Relaxed structures from a DFT study of an adlayer of BH on Co(0001)

They can include metastable forms and reference structures, such as a clean host or a free molecule. Learned potentials proposed many of the starting structures, and made any amorphous part.

A slab (B20Co64H20, net moment 84.2 μB), relaxed in rev-vdW-DF2 with the first 32 atoms held:
104
Lattice="9.913 0 0 -4.9565 8.5849 0 0 0 22.5" pbc="T T F"
Co 0 1.431 6
Co 2.478 1.431 6
Co 4.957 1.431 6
Co 7.435 1.431 6
Co -1.239 3.577 6
Co 1.239 3.577 6
Co 3.717 3.577 6
Co 6.196 3.577 6
Co -2.478 5.723 6
Co 0 5.723 6
Co 2.478 5.723 6
Co 4.957 5.723 6
Co -3.717 7.87 6
Co -1.239 7.87 6
Co 1.239 7.87 6
Co 3.717 7.87 6
Co 1.239 0.715 8.001
Co 3.717 0.715 8.001
Co 6.196 0.715 8.001
Co 8.674 0.715 8.001
Co 0 2.862 8.001
Co 2.478 2.862 8.001
Co 4.957 2.862 8.001
Co 7.435 2.862 8.001
Co -1.239 5.008 8.001
Co 1.239 5.008 8.001
Co 3.717 5.008 8.001
Co 6.196 5.008 8.001
Co -2.478 7.154 8.001
Co 0 7.154 8.001
Co 2.478 7.154 8.001
Co 4.957 7.154 8.001
Co 0 1.443 9.948
Co -0.001 5.724 9.933
Co -3.706 7.863 9.949
Co 3.707 7.864 9.948
Co 2.506 1.448 10.011
Co 7.406 1.448 10.012
Co -1.253 3.556 9.987
Co 1.25 3.557 9.987
Co -2.502 5.723 9.988
Co 2.501 5.724 9.987
Co 4.956 5.691 10.011
Co -1.251 7.891 9.988
Co 1.25 7.892 9.987
Co 4.956 1.452 10.104
Co 3.734 3.567 10.103
Co 6.177 3.567 10.104
Co 1.217 0.705 11.92
Co 8.694 0.704 11.922
Co -1.221 5.02 11.914
Co 1.216 5.021 11.916
Co -0.002 7.132 11.914
Co 4.955 7.179 11.92
Co -0.003 2.855 12.067
Co -2.486 7.159 12.067
Co 2.483 7.16 12.067
Co 3.691 0.68 12.16
Co 6.218 0.68 12.162
Co 2.432 2.861 12.162
Co 7.476 2.859 12.162
Co 3.696 5.048 12.162
Co 6.213 5.048 12.159
Co 4.954 2.863 12.653
B -0.005 5.726 13.333
B -4.954 8.583 13.349
B -1.167 3.801 13.443
B 1.158 3.801 13.443
B -2.249 5.679 13.444
B 2.245 5.681 13.443
B -1.087 7.694 13.444
B 1.081 7.694 13.443
B 2.247 0.046 13.461
B 7.663 0.047 13.461
B 1.164 1.925 13.46
B 8.748 1.924 13.461
B 3.872 6.616 13.46
B 6.039 6.614 13.461
B 4.952 1.054 13.682
B 3.383 1.955 13.694
B 6.521 1.957 13.696
B 3.391 3.766 13.684
B 6.52 3.768 13.681
B 4.956 4.678 13.694
H 9.91 0.002 14.533
H -0.001 5.724 14.519
H 2.11 0.001 14.642
H 7.8 0.002 14.641
H 1.052 1.83 14.641
H 8.855 1.829 14.641
H -1.059 3.892 14.625
H 1.055 3.894 14.625
H -2.118 5.724 14.626
H 2.112 5.724 14.625
H 3.898 6.759 14.641
H 6.01 6.757 14.642
H -1.059 7.557 14.626
H 1.056 7.556 14.625
H 4.953 0.782 14.848
H 3.15 3.905 14.848
H 6.756 3.904 14.848
H 3.152 1.822 14.861
H 6.759 1.82 14.86
H 4.954 4.944 14.861
